Relaxed structures from a DFT study of Be on Ga's site at the perfect screw dislocation in GaP (F-43m)

They can include metastable forms and reference structures, such as a clean host or a free molecule. Learned potentials proposed many of the starting structures, and made any amorphous part.

The defect in the dipole's cell (BeGa287P288, charge -1), relaxed in r2SCAN:
576
Lattice="20.4179 -18.8984 1.9269 19.8643 18.8984 -1.9277 0 0 15.4207" pbc="T T T"
Ga 28.948 9.831 -0.941
P 13.31 8.988 -0.715
P 26.707 9.094 -0.73
Ga 13.306 6.63 -0.645
Ga 15.533 9.796 -0.574
Ga 24.45 13.033 -0.575
P 17.797 5.89 -0.481
P 24.486 5.941 -0.543
Ga 20.02 6.697 -0.466
P 20.008 9.058 -0.508
Ga 22.234 9.864 -0.547
P 15.528 12.157 -0.544
P 22.223 12.227 -0.489
Ga 17.75 12.961 -0.456
Ga 17.827 3.532 -0.34
P 17.728 15.319 -0.315
Ga 19.938 16.138 -0.287
Ga 39.138 0.384 0.016
P 19.863 18.493 -0.035
Ga 5.56 0.459 0.096
Ga 28.873 0.519 0.209
P 24.706 -3.513 0.376
Ga 13.576 -2.842 0.367
P 5.473 2.806 0.369
Ga 34.581 3.46 0.402
Ga 26.933 -2.698 0.464
P 32.364 2.622 0.551
Ga 7.698 3.557 0.607
Ga 11.35 -6.055 0.741
P 11.394 -3.735 0.661
P 7.7 5.928 0.711
P 29.223 -6.672 0.812
Ga 30.087 6.671 0.855
P 9.938 9.041 0.95
P 30.084 9.04 0.938
Ga 9.932 6.675 1.028
P 9.089 -6.704 1.07
Ga 31.441 -5.891 1.152
P 31.419 -3.498 1.24
Ga 27.845 3.665 1.233
P 27.83 5.998 1.163
Ga 12.178 9.791 1.165
Ga 25.592 9.88 1.237
P 12.238 2.681 1.295
P 14.438 5.86 1.326
P 25.591 12.249 1.306
Ga 16.664 6.662 1.423
Ga 23.369 6.725 1.393
P 16.655 9.024 1.372
P 23.361 9.088 1.365
Ga 18.88 9.827 1.42
Ga 14.404 12.941 1.373
P 4.553 -3.5 1.518
Ga 33.668 -2.797 1.517
Ga 6.765 -2.664 1.45
P 10.302 -0.552 1.502
P 25.635 2.797 1.518
Ga 14.454 3.497 1.47
P 21.144 5.918 1.469
P 18.868 12.187 1.468
Ga 21.089 12.995 1.462
P 18.951 2.742 1.623
Ga 21.167 3.557 1.607
P 21.056 15.354 1.614
P 33.519 -0.45 1.809
Ga 12.44 0.355 1.845
Ga 25.596 0.425 1.83
P 16.825 -0.433 1.95
P 23.412 -0.379 1.912
Ga 2.19 0.42 1.923
Ga 19.032 0.389 1.899
Ga 35.763 0.355 1.922
P 6.683 -0.324 2.004
P 19.22 -16.157 2.198
Ga 21.432 -15.339 2.215
P 21.337 -3.547 2.202
Ga 16.887 -2.791 2.19
Ga 23.553 -2.726 2.241
P 21.413 -12.978 2.349
P 19.146 -6.717 2.349
P 14.673 -3.605 2.314
P 35.726 2.704 2.288
Ga 4.357 3.586 2.309
Ga 16.931 -12.255 2.392
Ga 23.634 -12.173 2.422
P 16.93 -9.888 2.444
Ga 19.153 -9.08 2.396
Ga 14.683 -5.966 2.442
Ga 21.368 -5.906 2.353
P 14.706 -13.063 2.486
P 23.635 -9.809 2.451
P 25.866 -6.638 2.509
P 28.131 -3.482 2.525
Ga 10.196 -2.802 2.498
Ga 12.458 -9.114 2.65
Ga 25.861 -9 2.58
P 8.823 2.886 2.622
Ga 31.228 3.484 2.607
P 12.461 -6.755 2.666
Ga 28.107 -5.856 2.684
P 31.222 5.859 2.72
Ga 28.898 0.556 2.831
Ga 8.741 0.565 2.894
Ga 28.953 9.847 2.915
P 11.078 5.873 3.022
P 32.599 -6.752 3.076
Ga 7.965 -5.865 3.057
P 28.972 2.878 3.119
Ga 11.076 3.501 3.12
Ga 26.716 6.733 3.141
P 13.298 9.021 3.144
P 26.714 9.096 3.138
P 7.987 -3.487 3.218
Ga 30.345 -2.793 3.244
Ga 13.307 6.655 3.213
P 24.488 5.947 3.315
P 20.006 9.051 3.345
Ga 15.528 9.806 3.284
Ga 22.232 9.857 3.308
P 15.518 12.167 3.319
Ga 24.448 13.025 3.274
P 34.81 -3.601 3.428
Ga 24.512 3.585 3.436
P 17.79 5.879 3.373
Ga 20.015 6.69 3.387
P 22.223 12.219 3.363
Ga 17.742 12.969 3.403
Ga 3.404 -2.724 3.503
P 15.59 2.703 3.456
Ga 17.814 3.518 3.516
P 17.712 15.328 3.547
Ga 37.023 -2.79 3.553
P 22.293 2.777 3.552
Ga 19.925 16.144 3.575
P 26.836 -0.324 3.743
P 3.259 -0.378 3.834
P 20.153 -0.405 3.849
P 36.959 -0.434 3.793
Ga 15.632 0.357 3.819
Ga 22.347 0.421 3.822
Ga 39.162 0.385 3.845
P 19.836 18.498 3.842
P 13.384 -0.458 3.919
Ga 32.586 0.35 3.898
Ga 5.441 0.427 3.918
P 22.561 -16.123 4.12
P 18.01 -3.581 4.13
Ga 20.223 -2.76 4.103
Ga 18.082 -15.385 4.156
P 24.698 -3.498 4.228
Ga 13.525 -2.809 4.221
P 30.447 -0.551 4.246
P 5.484 2.798 4.227
P 18.063 -13.02 4.3
Ga 20.285 -12.209 4.285
P 20.281 -9.845 4.326
P 22.5 -6.673 4.305
Ga 18.03 -5.941 4.271
Ga 26.914 -2.662 4.297
Ga 34.594 3.488 4.28
P 24.757 -12.953 4.356
Ga 15.812 -9.112 4.388
Ga 22.506 -9.036 4.363
P 15.811 -6.75 4.355
Ga 24.727 -5.862 4.394
P 32.378 2.677 4.446
Ga 13.59 -12.275 4.457
Ga 26.982 -12.165 4.527
P 13.591 -9.914 4.529
P 26.984 -9.807 4.532
P 11.279 -3.51 4.496
Ga 7.687 3.674 4.504
Ga 11.3 -5.907 4.589
P 7.683 6.004 4.58
P 29.23 -6.697 4.672
Ga 30.079 6.662 4.712
Ga 29.22 -9.056 4.753
P 30.081 9.032 4.788
P 9.941 9.051 4.808
P 9.082 -6.679 4.931
Ga 9.936 6.689 4.883
Ga 31.492 -6.046 5.002
P 27.845 5.921 5.031
P 31.536 -3.731 5.083
Ga 27.853 3.546 5.135
Ga 12.178 9.798 5.055
Ga 25.582 9.885 5.091
P 12.225 2.632 5.18
P 14.432 5.842 5.178
Ga 23.364 6.721 5.25
P 16.655 9.017 5.223
P 23.356 9.083 5.221
P 25.576 12.245 5.165
Ga 14.401 12.944 5.249
Ga 6.785 -2.7 5.278
Ga 14.446 3.472 5.333
P 21.139 5.919 5.323
Ga 16.66 6.653 5.277
Ga 18.881 9.825 5.272
P 18.873 12.187 5.318
Ga 21.095 12.998 5.314
P 4.561 -3.514 5.365
Ga 33.72 -2.836 5.381
P 25.622 2.804 5.376
Ga 8.714 0.522 5.513
P 18.95 2.742 5.474
Ga 21.167 3.559 5.458
P 21.068 15.359 5.462
P 33.775 -0.485 5.71
P 16.822 -0.44 5.746
Ga 19.019 0.386 5.724
Ga 25.719 0.457 5.654
P 6.576 -0.374 5.791
P 23.496 -0.364 5.765
Ga 2.181 0.42 5.813
Ga 35.927 0.356 5.791
Ga 12.352 0.319 5.914
P 19.222 -16.159 6.05
Ga 16.879 -2.795 6.03
Ga 21.434 -15.344 6.066
P 14.667 -3.613 6.138
P 21.349 -3.538 6.065
Ga 23.567 -2.713 6.104
P 35.754 2.701 6.142
Ga 4.353 3.585 6.149
P 21.415 -12.983 6.203
P 19.152 -6.71 6.209
Ga 21.375 -5.899 6.212
Ga 16.938 -12.244 6.252
Ga 23.636 -12.175 6.278
P 16.934 -9.88 6.305
P 23.631 -9.814 6.305
Ga 19.158 -9.073 6.255
Ga 14.68 -5.973 6.283
P 14.715 -13.045 6.354
Ga 25.86 -9.021 6.431
P 25.855 -6.659 6.359
P 28.091 -3.511 6.351
P 8.819 2.762 6.412
Ga 12.454 -9.119 6.473
P 12.452 -6.756 6.462
Ga 28.087 -5.872 6.529
Ga 31.189 3.49 6.509
Ga 10.196 -2.895 6.566
P 30.444 -0.569 6.556
P 31.208 5.863 6.583
Ga 28.948 9.829 6.772
Ga 7.945 -5.879 6.925
Ga 30.344 -2.89 6.894
P 10.289 -0.57 6.907
Ga 11.038 3.501 6.949
P 11.065 5.868 6.872
P 32.594 -6.745 6.994
P 28.968 2.755 7.044
Ga 26.709 6.739 6.97
P 13.31 8.987 6.996
P 26.707 9.094 6.98
P 7.948 -3.514 7.104
Ga 13.306 6.629 7.065
Ga 15.534 9.793 7.138
Ga 24.45 13.033 7.135
P 17.797 5.89 7.229
P 24.486 5.941 7.168
Ga 20.02 6.697 7.244
P 20.008 9.058 7.202
Ga 22.234 9.864 7.163
P 15.531 12.151 7.173
P 22.224 12.227 7.221
P 34.799 -3.599 7.329
P 15.615 2.71 7.317
Ga 24.506 3.579 7.308
Ga 17.75 12.961 7.256
Ga 37.01 -2.788 7.427
Ga 3.418 -2.717 7.352
P 22.285 2.776 7.405
Ga 17.827 3.532 7.37
P 17.728 15.318 7.397
Ga 19.937 16.137 7.424
Ga 32.516 0.29 7.598
Ga 22.341 0.419 7.649
P 3.344 -0.367 7.692
P 20.129 -0.401 7.692
P 26.733 -0.371 7.669
P 36.939 -0.439 7.726
Ga 15.792 0.367 7.669
Ga 39.135 0.383 7.739
P 19.866 18.491 7.68
P 13.64 -0.485 7.756
Ga 5.56 0.459 7.807
P 22.554 -16.121 7.98
Ga 18.096 -15.375 8.015
P 17.994 -3.574 7.982
Ga 20.21 -2.756 7.954
Ga 28.879 0.515 7.968
Ga 20.291 -12.207 8.139
Ga 18.021 -5.936 8.126
P 24.709 -3.512 8.087
Ga 13.576 -2.843 8.078
P 5.473 2.806 8.08
Ga 34.583 3.46 8.127
P 18.071 -13.015 8.155
P 24.759 -12.951 8.215
P 20.284 -9.845 8.181
Ga 15.803 -9.106 8.246
Ga 22.508 -9.038 8.219
P 15.798 -6.741 8.212
P 22.502 -6.677 8.162
Ga 24.729 -5.87 8.249
Ga 26.938 -2.696 8.184
Ga 13.578 -12.26 8.321
P 32.367 2.623 8.279
Ga 7.697 3.557 8.318
Ga 26.978 -12.145 8.412
P 13.572 -9.888 8.386
P 26.985 -9.789 8.4
P 11.394 -3.736 8.371
P 7.7 5.928 8.421
P 29.224 -6.671 8.523
Ga 11.35 -6.056 8.451
Ga 29.227 -9.039 8.611
Ga 30.087 6.668 8.581
Ga 9.931 6.676 8.738
P 9.938 9.041 8.66
P 30.085 9.038 8.652
P 9.09 -6.705 8.781
Ga 31.442 -5.889 8.867
P 27.829 5.997 8.876
Ga 12.178 9.791 8.876
Ga 25.592 9.88 8.948
P 31.424 -3.502 8.96
P 12.238 2.681 9.005
Ga 27.842 3.664 8.953
P 14.439 5.859 9.037
P 25.591 12.249 9.017
Ga 16.665 6.66 9.134
Ga 23.369 6.725 9.104
P 16.656 9.021 9.084
P 23.361 9.088 9.075
Ga 18.881 9.827 9.13
Ga 14.403 12.948 9.084
P 4.553 -3.5 9.228
Ga 33.662 -2.752 9.245
Ga 6.766 -2.664 9.16
P 10.302 -0.552 9.212
P 25.634 2.795 9.231
Ga 14.454 3.497 9.181
P 21.144 5.919 9.179
P 18.869 12.186 9.178
Ga 21.09 12.995 9.173
P 18.951 2.742 9.333
Ga 21.168 3.557 9.317
P 21.057 15.353 9.324
Ga 25.609 0.424 9.548
P 23.421 -0.378 9.626
Ga 2.191 0.42 9.635
Ga 12.44 0.355 9.555
Ga 19.032 0.389 9.61
P 16.825 -0.433 9.66
P 33.448 -0.437 9.654
P 6.684 -0.324 9.714
Ga 35.701 0.34 9.654
P 19.217 -16.158 9.914
Ga 21.43 -15.34 9.928
P 21.338 -3.546 9.913
Ga 16.887 -2.791 9.9
P 14.673 -3.605 10.025
Ga 23.555 -2.726 9.952
P 35.715 2.695 10.011
Ga 4.356 3.586 10.019
P 21.412 -12.978 10.061
Ga 16.931 -12.255 10.106
Ga 23.634 -12.172 10.133
Ga 19.154 -9.08 10.107
P 19.146 -6.717 10.059
Ga 21.368 -5.905 10.064
P 14.707 -13.064 10.2
P 16.93 -9.889 10.155
P 23.636 -9.807 10.162
P 25.87 -6.634 10.22
Ga 14.683 -5.966 10.154
P 28.146 -3.468 10.236
Ga 10.196 -2.802 10.208
Ga 25.862 -8.996 10.291
P 8.824 2.887 10.332
Ga 12.458 -9.114 10.363
P 12.461 -6.756 10.377
Ga 28.112 -5.842 10.394
Ga 31.246 3.458 10.37
P 31.226 5.843 10.438
Ga 28.942 0.547 10.588
Ga 8.742 0.565 10.604
Ga 28.953 9.848 10.628
P 11.078 5.874 10.732
P 32.601 -6.753 10.787
Ga 7.965 -5.866 10.768
P 28.972 2.877 10.832
Ga 11.077 3.502 10.83
P 26.713 9.096 10.848
P 7.987 -3.487 10.928
Ga 13.307 6.655 10.923
Ga 26.716 6.733 10.853
P 13.298 9.021 10.854
Ga 30.365 -2.738 10.959
P 24.487 5.947 11.026
Ga 15.529 9.806 10.994
Ga 22.232 9.857 11.018
P 15.52 12.166 11.026
Ga 24.449 13.025 10.984
P 34.807 -3.599 11.14
Ga 24.51 3.585 11.147
P 17.79 5.879 11.084
Ga 20.015 6.69 11.098
P 20.006 9.051 11.056
P 22.223 12.219 11.074
Ga 17.742 12.97 11.112
Ga 3.404 -2.724 11.213
P 15.59 2.703 11.166
Ga 17.814 3.518 11.226
Ga 37.016 -2.786 11.264
P 22.292 2.777 11.262
P 17.713 15.328 11.255
Ga 19.925 16.144 11.284
P 3.263 -0.378 11.544
P 36.952 -0.433 11.503
P 26.855 -0.323 11.46
Ga 15.632 0.357 11.529
Ga 22.347 0.421 11.53
P 19.84 18.498 11.546
P 13.384 -0.458 11.629
P 20.152 -0.405 11.558
Be 32.569 0.347 11.647
Ga 5.443 0.427 11.628
Ga 39.151 0.383 11.554
P 22.561 -16.123 11.831
P 18.01 -3.581 11.84
Ga 20.222 -2.761 11.813
Ga 18.068 -15.391 11.872
P 24.7 -3.497 11.937
Ga 13.525 -2.809 11.932
P 30.589 -0.499 11.917
P 5.485 2.799 11.936
P 18.06 -13.025 12.012
Ga 20.281 -12.211 11.997
P 20.28 -9.847 12.037
P 22.501 -6.673 12.015
Ga 18.03 -5.941 11.982
Ga 26.918 -2.66 12.005
Ga 34.542 3.459 11.998
P 24.758 -12.953 12.067
Ga 15.811 -9.114 12.1
Ga 22.505 -9.037 12.073
P 15.81 -6.751 12.066
Ga 24.728 -5.861 12.103
Ga 13.587 -12.279 12.175
Ga 26.982 -12.163 12.237
P 13.59 -9.917 12.241
P 26.984 -9.806 12.242
P 11.278 -3.51 12.207
P 32.374 2.546 12.159
Ga 7.687 3.674 12.214
Ga 11.3 -5.907 12.3
P 7.683 6.005 12.29
P 29.231 -6.693 12.38
Ga 30.083 6.659 12.422
Ga 29.221 -9.052 12.461
P 30.081 9.031 12.499
P 9.941 9.053 12.517
P 9.081 -6.679 12.642
Ga 9.936 6.69 12.592
Ga 31.492 -6.036 12.709
P 27.846 5.921 12.741
P 31.544 -3.723 12.783
Ga 27.853 3.545 12.843
Ga 12.178 9.8 12.764
Ga 25.582 9.886 12.801
P 12.225 2.633 12.89
P 14.433 5.842 12.888
P 16.655 9.018 12.933
P 23.356 9.084 12.931
P 25.575 12.245 12.876
Ga 14.4 12.951 12.949
Ga 6.785 -2.7 12.989
Ga 14.447 3.473 13.044
P 21.139 5.919 13.034
Ga 16.66 6.654 12.988
Ga 23.363 6.721 12.96
Ga 18.881 9.825 12.983
P 18.873 12.187 13.028
Ga 21.096 12.998 13.024
P 4.561 -3.514 13.076
Ga 33.712 -2.778 13.074
P 25.621 2.805 13.086
Ga 8.714 0.523 13.223
P 18.949 2.742 13.184
Ga 21.166 3.559 13.168
P 21.068 15.359 13.172
P 33.715 -0.422 13.282
Ga 19.018 0.386 13.433
Ga 25.717 0.456 13.358
P 6.577 -0.373 13.502
P 16.82 -0.44 13.456
P 23.494 -0.365 13.473
Ga 35.877 0.348 13.486
Ga 2.182 0.42 13.521
Ga 12.352 0.319 13.624
Ga 16.878 -2.795 13.74
P 19.219 -16.16 13.761
Ga 21.43 -15.345 13.776
P 14.666 -3.613 13.848
P 21.349 -3.539 13.775
Ga 23.566 -2.714 13.812
P 35.75 2.699 13.848
P 21.414 -12.983 13.913
P 19.15 -6.713 13.919
Ga 21.374 -5.9 13.922
Ga 4.353 3.585 13.859
Ga 16.927 -12.254 13.963
Ga 23.635 -12.175 13.988
P 16.931 -9.886 14.016
P 23.631 -9.815 14.015
Ga 19.155 -9.076 13.965
Ga 14.68 -5.974 13.993
P 14.707 -13.063 14.067
Ga 25.86 -9.02 14.14
P 25.855 -6.659 14.068
P 28.092 -3.511 14.058
P 8.82 2.763 14.122
Ga 12.453 -9.119 14.183
P 12.452 -6.756 14.172
Ga 28.087 -5.871 14.236
P 30.44 -0.56 14.219
Ga 31.219 3.466 14.156
Ga 10.195 -2.895 14.276
P 31.209 5.848 14.288
Ga 7.945 -5.878 14.636
Ga 30.345 -2.876 14.581
P 10.29 -0.57 14.618
P 11.065 5.868 14.582
P 32.594 -6.742 14.7
P 28.98 2.764 14.748
Ga 11.038 3.502 14.659
Ga 26.709 6.739 14.678
P 7.947 -3.514 14.815
P 34.799 -3.59 15.013
P 15.615 2.71 15.027
Ga 24.504 3.58 15.017
Ga 37.011 -2.789 15.134
Ga 3.418 -2.717 15.062
P 22.284 2.776 15.115
Ga 32.511 0.307 15.197
P 3.344 -0.367 15.402
P 20.126 -0.401 15.401
P 26.725 -0.372 15.375
P 36.942 -0.438 15.408
Ga 15.792 0.367 15.38
Ga 22.337 0.419 15.356
P 13.64 -0.485 15.466
P 22.555 -16.121 15.689
Ga 18.088 -15.377 15.723
P 17.994 -3.575 15.692
Ga 20.209 -2.757 15.663
Ga 20.288 -12.208 15.849
Ga 18.02 -5.937 15.835
P 18.07 -13.016 15.864
P 24.759 -12.951 15.924
P 20.284 -9.846 15.891
Ga 22.507 -9.039 15.929
P 15.797 -6.742 15.922
P 22.501 -6.678 15.872
Ga 13.573 -12.263 16.024
Ga 15.802 -9.108 15.955
Ga 24.728 -5.872 15.958
Ga 26.979 -12.145 16.121
P 13.571 -9.89 16.095
P 26.985 -9.789 16.11
Ga 29.227 -9.04 16.321
